Relaxed structures: P63/mmc TaS2(0001) on F-43m CdSe(110)

11 cells of TaS2(0001) on 4 of CdSe(110), with [5-4-10] along [1-10]; the film is strained by +3.5% and −2.9% in the plane and −0.3% along its normal. The learned potential PET-MAD placed the film on the substrate, for up to three pairs of terminations. DFT then relaxed up to 6 Å on each side of the interface, with the rest of the substrate held and the rest of the film rigid, and the same atoms of each slab alone.

The interface (44 Cd, 44 S, 44 Se and 22 Ta atoms), relaxed in r2SCAN+rVV10:
154
Lattice="8.6421 0 0 0 12.2218 0 0 0 48" pbc="T T F"
Se 2.166 1.693 7.068
Se 6.487 1.693 7.068
Se 2.166 7.804 7.068
Se 6.487 7.804 7.068
Cd 0.005 0.479 7.8
Cd 4.326 0.479 7.8
Cd 0.005 6.59 7.8
Cd 4.326 6.59 7.8
Cd 2.165 3.071 9.293
Cd 6.486 3.071 9.293
Cd 2.165 9.182 9.293
Cd 6.486 9.182 9.293
Se 0.004 4.598 9.462
Se 4.325 4.598 9.462
Se 0.004 10.708 9.462
Se 4.325 10.708 9.462
Se 2.165 1.574 11.53
Se 6.486 1.574 11.53
Se 2.165 7.685 11.53
Se 6.486 7.685 11.53
Cd 0.005 0.041 11.619
Cd 4.326 0.041 11.619
Cd 0.005 6.152 11.619
Cd 4.326 6.152 11.619
Cd 2.16 3.056 13.724
Cd 6.482 3.056 13.724
Se 0 4.583 13.724
Se 4.321 4.583 13.724
Cd 2.16 9.166 13.724
Cd 6.482 9.166 13.724
Se 0 10.694 13.724
Se 4.321 10.694 13.724
Cd 0 0 15.885
Cd 4.321 0 15.885
Se 2.16 1.528 15.885
Se 6.482 1.528 15.885
Cd 0 6.111 15.885
Cd 4.321 6.111 15.885
Se 2.16 7.639 15.885
Se 6.482 7.639 15.885
Cd 2.16 3.056 18.046
Cd 6.482 3.056 18.046
Se 0 4.583 18.046
Se 4.321 4.583 18.046
Cd 2.16 9.166 18.046
Cd 6.482 9.166 18.046
Se 0 10.694 18.046
Se 4.321 10.694 18.046
Cd 0 0 20.206
Cd 4.321 0 20.206
Se 2.16 1.528 20.206
Se 6.482 1.528 20.206
Cd 0 6.111 20.206
Cd 4.321 6.111 20.206
Se 2.16 7.639 20.206
Se 6.482 7.639 20.206
Cd 2.16 3.056 22.367
Cd 6.482 3.056 22.367
Se 0 4.583 22.367
Se 4.321 4.583 22.367
Cd 2.16 9.166 22.367
Cd 6.482 9.166 22.367
Se 0 10.694 22.367
Se 4.321 10.694 22.367
Cd 4.318 0.017 24.493
Se 2.148 1.528 24.52
Se 6.485 1.53 24.521
Cd 4.319 6.145 24.483
Cd 8.635 6.147 24.482
Se 2.156 7.668 24.541
Se 6.476 7.674 24.544
Cd 8.637 12.211 24.519
Se 4.301 4.553 26.605
Se 8.627 4.603 26.637
Se 4.318 10.689 26.644
Cd 2.119 3.045 26.7
Cd 6.484 3.059 26.695
Se 0.001 10.69 26.692
Cd 2.162 9.154 26.759
Cd 6.48 9.159 26.766
Cd 4.297 6.471 28.343
Cd 4.287 0.405 28.367
Cd 8.635 6.531 28.384
Cd 0.023 0.359 28.488
Se 2.155 1.721 28.947
Se 6.476 1.658 28.901
Se 2.168 7.773 28.973
Se 6.444 7.751 28.96
S 4.517 7.544 31.948
S 5.297 10.897 31.934
S 2.976 0.873 31.993
S 6.072 1.977 31.995
S 0.63 3.081 31.985
S 3.748 4.229 31.995
S 6.861 5.352 31.981
S 1.351 6.383 32.012
S 7.73 8.655 31.993
S 2.173 9.779 31.981
S 8.473 11.994 31.991
Ta 7.897 1.674 33.531
Ta 2.502 2.699 33.536
Ta 5.657 3.803 33.537
Ta 3.242 6.1 33.536
Ta 6.348 7.264 33.527
Ta 0.95 8.279 33.539
Ta 4.076 9.374 33.518
Ta 7.076 10.491 33.507
Ta 1.71 11.62 33.536
Ta 4.823 0.519 33.561
Ta 0.025 4.872 33.55
S 8.463 11.978 35.026
S 2.96 0.878 35.117
S 6.094 1.975 35.137
S 0.629 3.075 35.087
S 3.746 4.231 35.059
S 6.857 5.362 35.082
S 1.366 6.399 35.081
S 4.521 7.554 35.104
S 7.713 8.659 35.066
S 2.182 9.775 35.08
S 5.31 10.875 35.101
S 6.572 0.117 38.1
S 1.072 1.228 38.1
S 4.215 2.339 38.1
S 7.357 3.45 38.1
S 1.858 4.561 38.1
S 5 5.672 38.1
S 8.143 6.783 38.1
S 2.643 7.894 38.1
S 5.786 9.005 38.1
S 0.287 10.117 38.1
S 3.429 11.228 38.1
Ta 4.715 0.481 39.642
Ta 7.857 1.592 39.642
Ta 2.358 2.703 39.642
Ta 5.5 3.814 39.642
Ta 0.001 4.926 39.642
Ta 3.143 6.037 39.642
Ta 6.286 7.148 39.642
Ta 0.787 8.259 39.642
Ta 3.929 9.37 39.642
Ta 7.072 10.481 39.642
Ta 1.572 11.592 39.642
S 6.574 0.117 41.197
S 1.074 1.228 41.197
S 4.217 2.339 41.197
S 7.359 3.45 41.197
S 1.86 4.561 41.197
S 5.002 5.672 41.197
S 8.145 6.783 41.197
S 2.645 7.894 41.197
S 5.788 9.005 41.197
S 0.288 10.117 41.197
S 3.431 11.228 41.197

The strained slab of P63/mmc TaS2(0001) alone (44 S and 22 Ta atoms), relaxed in r2SCAN+rVV10:
66
Lattice="8.6421 0 0 0 12.2218 0 0 0 22.4" pbc="T T F"
S 2.897 0.891 6.608
S 6.04 2.002 6.608
S 0.54 3.113 6.608
S 3.683 4.224 6.608
S 6.826 5.336 6.608
S 1.326 6.447 6.608
S 4.469 7.558 6.608
S 7.611 8.669 6.608
S 2.112 9.78 6.608
S 5.254 10.891 6.608
S 8.397 12.002 6.608
Ta 4.756 0.512 8.162
Ta 7.899 1.623 8.162
Ta 2.399 2.734 8.162
Ta 5.542 3.845 8.162
Ta 0.042 4.956 8.162
Ta 3.185 6.067 8.162
Ta 6.327 7.178 8.162
Ta 0.828 8.289 8.162
Ta 3.971 9.4 8.162
Ta 7.113 10.511 8.162
Ta 1.614 11.623 8.162
S 2.897 0.89 9.708
S 6.04 2.001 9.708
S 0.541 3.112 9.708
S 3.683 4.224 9.708
S 6.826 5.335 9.708
S 1.326 6.446 9.708
S 4.469 7.557 9.708
S 7.611 8.668 9.708
S 2.112 9.779 9.708
S 5.255 10.89 9.708
S 8.397 12.001 9.708
S 6.464 0.116 12.681
S 0.965 1.227 12.681
S 4.107 2.338 12.681
S 7.25 3.449 12.681
S 1.751 4.56 12.681
S 4.893 5.671 12.681
S 8.036 6.782 12.681
S 2.536 7.893 12.681
S 5.679 9.004 12.681
S 0.179 10.115 12.681
S 3.322 11.226 12.681
Ta 4.607 0.48 14.223
Ta 7.75 1.591 14.223
Ta 2.251 2.702 14.223
Ta 5.393 3.813 14.223
Ta 8.536 4.924 14.223
Ta 3.036 6.035 14.223
Ta 6.179 7.147 14.223
Ta 0.679 8.258 14.223
Ta 3.822 9.369 14.223
Ta 6.965 10.48 14.223
Ta 1.465 11.591 14.223
S 6.466 0.116 15.778
S 0.967 1.227 15.778
S 4.109 2.338 15.778
S 7.252 3.449 15.778
S 1.752 4.56 15.778
S 4.895 5.671 15.778
S 8.037 6.782 15.778
S 2.538 7.893 15.778
S 5.681 9.004 15.778
S 0.181 10.116 15.778
S 3.324 11.227 15.778
